Relaxed surfaces of NbRe (Cmmm)

Miller indices refer to the conventional cell with roughly a = 3.2 Å, b = 4.5 Å, c = 4.5 Å. A slab's termination, or an adsorbate's site, needn't be the most stable one. Unless it was free, the lattice is the bulk crystal's, which may come from another functional.

A (010) slab (7 Nb and 7 Re atoms), relaxed in PBEsol:
14
Lattice="3.1554 0 0 0 4.4686 0 0 0 28.2583" pbc="T T F"
Nb 0 0 7.297
Re 1.578 2.234 7.578
Nb 1.578 0 9.633
Re 0 2.234 9.625
Nb 0 0 11.879
Re 1.578 2.234 11.895
Nb 1.578 0 14.129
Re 0 2.234 14.129
Nb 0 0 16.38
Re 1.578 2.234 16.363
Nb 1.578 0 18.625
Re 0 2.234 18.633
Re 1.578 2.234 20.68
Nb 0 0 20.962

A (111) slab (7 Nb and 7 Re atoms), relaxed in PBEsol:
14
Lattice="2.7451 0 0 0.9316 5.161 0 0 0 28.1944" pbc="T T F"
Nb 2.735 0.026 7.371
Re 1.835 2.583 7.539
Re 0.91 1.285 9.606
Nb 2.727 3.895 9.618
Nb 1.816 2.58 11.854
Re 3.649 5.159 11.864
Nb 0.882 1.285 14.097
Re 2.72 3.866 14.097
Re 1.791 2.572 16.331
Nb 3.624 5.152 16.34
Re 0.854 1.286 18.588
Nb 2.714 3.837 18.576
Re 3.606 5.148 20.656
Nb 1.774 2.545 20.823

A (001) slab (3 Nb and 3 Re atoms), relaxed in PBEsol with the first 2 atoms held:
6
Lattice="2.7451 0 0 -0.9316 2.5822 0 0 0 25.9515" pbc="T T F"
Re 0.907 1.291 11.859
Nb 0 0 14.093
Re 0.907 1.291 7.49
Nb 0 0 9.611
Re 0.907 1.291 16.333
Nb 0 0 18.496

A (110) slab (6 Nb and 6 Re atoms), relaxed in PBEsol with the first 4 atoms held:
12
Lattice="2.7451 0 0 0 4.4686 0 0 0 28.9818" pbc="T T F"
Re 1.789 2.234 12.554
Nb 2.695 0 13.845
Re 0.857 2.234 15.136
Nb 1.764 0 16.428
Re 0.823 2.234 7.616
Nb 1.788 0 8.575
Re 0.01 2.234 9.956
Nb 0.881 0 11.228
Re 2.663 2.234 17.722
Nb 0.845 0 19.018
Re 1.786 2.234 20.287
Nb 2.724 0 21.496

A (131) slab (12 Nb and 12 Re atoms), relaxed in PBEsol:
24
Lattice="5.2444 0 0 -2.3861 4.6642 0 0 0 29.0238" pbc="T T F"
Nb -2.3 4.642 7.41
Re 1.315 2.334 7.691
Nb 3.776 1.939 8.587
Re 0 4.307 8.661
Re 0.933 1.578 9.996
Nb 2.424 3.939 9.97
Re -0.472 3.508 11.237
Nb 3.312 1.186 11.263
Re 0.447 0.796 12.614
Nb 1.902 3.131 12.571
Nb 2.811 0.393 13.85
Re -0.98 2.728 13.863
Re 5.208 0.042 15.161
Nb 1.417 2.376 15.174
Re 3.781 1.973 16.41
Nb -0.06 4.303 16.452
Nb 0.916 1.584 17.761
Re 2.314 3.926 17.787
Re 3.295 1.191 19.028
Nb -0.582 3.494 19.054
Nb 0.452 0.831 20.436
Re 1.841 3.127 20.362
Re 2.913 0.436 21.333
Nb -1.103 2.792 21.613
